Relaxed structures: Si0.09375Ge0.90625/Hg0.125Mg0.875S on GaAs(110)

Each layer is strained to the substrate's lattice, and an alloy is one quasirandom cell.

A superlattice of the two layers (Ge58Hg4Mg28S32Si6), relaxed in r2SCAN:
128
Lattice="7.9917 0 0 0 11.302 0 0 0 32.0235" pbc="T T T"
Ge 5.991 4.314 0.873
Ge 6.052 10.029 0.914
Ge 1.932 10.052 0.891
Ge 4 0.074 1.034
Si 7.98 0.152 1.044
Ge 1.988 4.51 1.139
Ge 4.059 5.797 1.095
Ge 7.918 5.803 1.071
Si 7.976 1.65 2.9
Ge 4.008 1.674 2.912
Ge 6.027 3.074 2.978
Ge 3.999 7.376 2.971
Ge 7.98 7.363 2.973
Ge 1.988 8.773 2.963
Ge 5.995 8.789 3.008
Ge 1.962 3.024 3.057
Ge 0.004 0.288 4.904
Ge 3.985 0.27 4.933
Ge 0.002 5.892 4.944
Ge 3.986 5.891 4.938
Ge 1.988 4.457 5.039
Ge 5.996 4.483 4.974
Ge 1.989 10.154 4.971
Ge 5.995 10.179 5.003
Ge 0.027 1.678 6.943
Ge 3.962 1.699 6.931
Ge 3.992 7.331 6.933
Ge 7.989 7.324 6.932
Si 1.99 3.079 6.998
Ge 5.995 3.076 6.97
Ge 1.986 8.748 6.971
Ge 5.999 8.747 6.979
Si 0.002 0.288 8.915
Ge 3.99 0.259 8.914
Ge 0 5.905 8.923
Ge 3.989 5.897 8.918
Ge 1.989 4.474 8.951
Ge 5.995 4.493 8.961
Ge 1.961 10.181 8.962
Ge 6.026 10.186 8.963
Si 0 1.647 10.843
Ge 3.992 1.668 10.905
Ge 6.024 3.046 10.945
Ge 0 7.317 10.918
Ge 3.989 7.337 10.887
Ge 1.964 3.047 10.953
Ge 1.988 8.743 10.951
Ge 5.996 8.744 10.956
Ge 0.002 0.26 12.796
Ge 3.986 0.29 12.912
Ge 5.991 4.531 12.916
Ge 0.008 5.928 12.924
Ge 3.985 5.932 12.875
Ge 1.999 4.494 12.953
Ge 2.004 10.157 12.961
Ge 5.98 10.171 12.964
Ge 0.035 1.716 14.744
Si 2.051 3 14.848
Ge 5.924 2.966 14.813
Ge 2.002 8.567 14.85
Ge 5.989 8.574 14.842
Ge 3.941 1.532 15.013
Ge 3.998 7.158 14.979
Ge 7.988 7.179 15.012
Hg 0.012 0.127 16.654
S 1.997 4.015 16.859
S 2.022 9.665 16.938
S 5.982 9.685 16.924
S 5.995 4.026 16.951
Mg 4.012 5.494 16.967
Mg 7.978 5.488 16.969
Mg 3.995 11.112 16.977
Mg 2 2.517 18.908
Mg 1.998 8.209 18.924
Mg 6.008 8.217 18.9
S 4.004 1.155 19.012
Mg 6 2.543 18.969
S 0.003 6.812 19
S 4.007 6.826 18.991
S 0.001 1.202 19.084
S 2.015 4.074 20.783
S 5.989 3.997 20.937
S 2.008 9.607 20.933
S 5.998 9.594 20.918
Mg 4.022 5.42 20.972
Mg 7.979 5.4 20.98
Mg 0.003 10.995 20.962
Mg 4.008 11.006 20.97
S 7.926 1.139 22.915
Hg 2.021 2.606 22.878
Mg 5.989 2.596 22.939
Mg 2.004 8.194 22.926
Mg 5.993 8.194 22.919
S 4.082 1.091 22.965
S 0.003 6.795 22.974
S 3.998 6.787 22.976
S 5.997 3.982 24.947
S 5.906 9.544 24.941
S 2.073 9.555 24.944
S 2.002 4.035 25.005
Mg 4.012 5.407 24.992
Mg 7.982 5.405 24.983
Mg 3.994 11.041 24.983
Hg 7.981 11.034 25.052
Mg 2.016 2.562 26.943
Mg 5.976 2.578 26.939
Mg 2.003 8.182 26.945
S 4 1.148 26.973
S 4.01 6.8 27.004
S 7.981 6.812 26.984
Mg 5.991 8.205 26.953
S 7.987 1.217 27.129
S 2.006 4.05 28.835
S 5.991 3.996 28.919
S 1.999 9.629 28.902
S 5.995 9.646 28.91
Mg 0.002 5.377 28.963
Mg 3.998 5.389 28.994
Mg 3.988 11.031 28.967
Mg 0.01 11.018 29.057
Mg 5.984 2.619 30.924
S 4.015 1.174 30.96
S -0.001 6.87 30.969
S 3.994 6.887 31.002
Mg 1.988 8.336 30.963
Mg 6.001 8.339 30.959
S 7.975 1.177 31.078
Hg 2.046 2.959 31.229
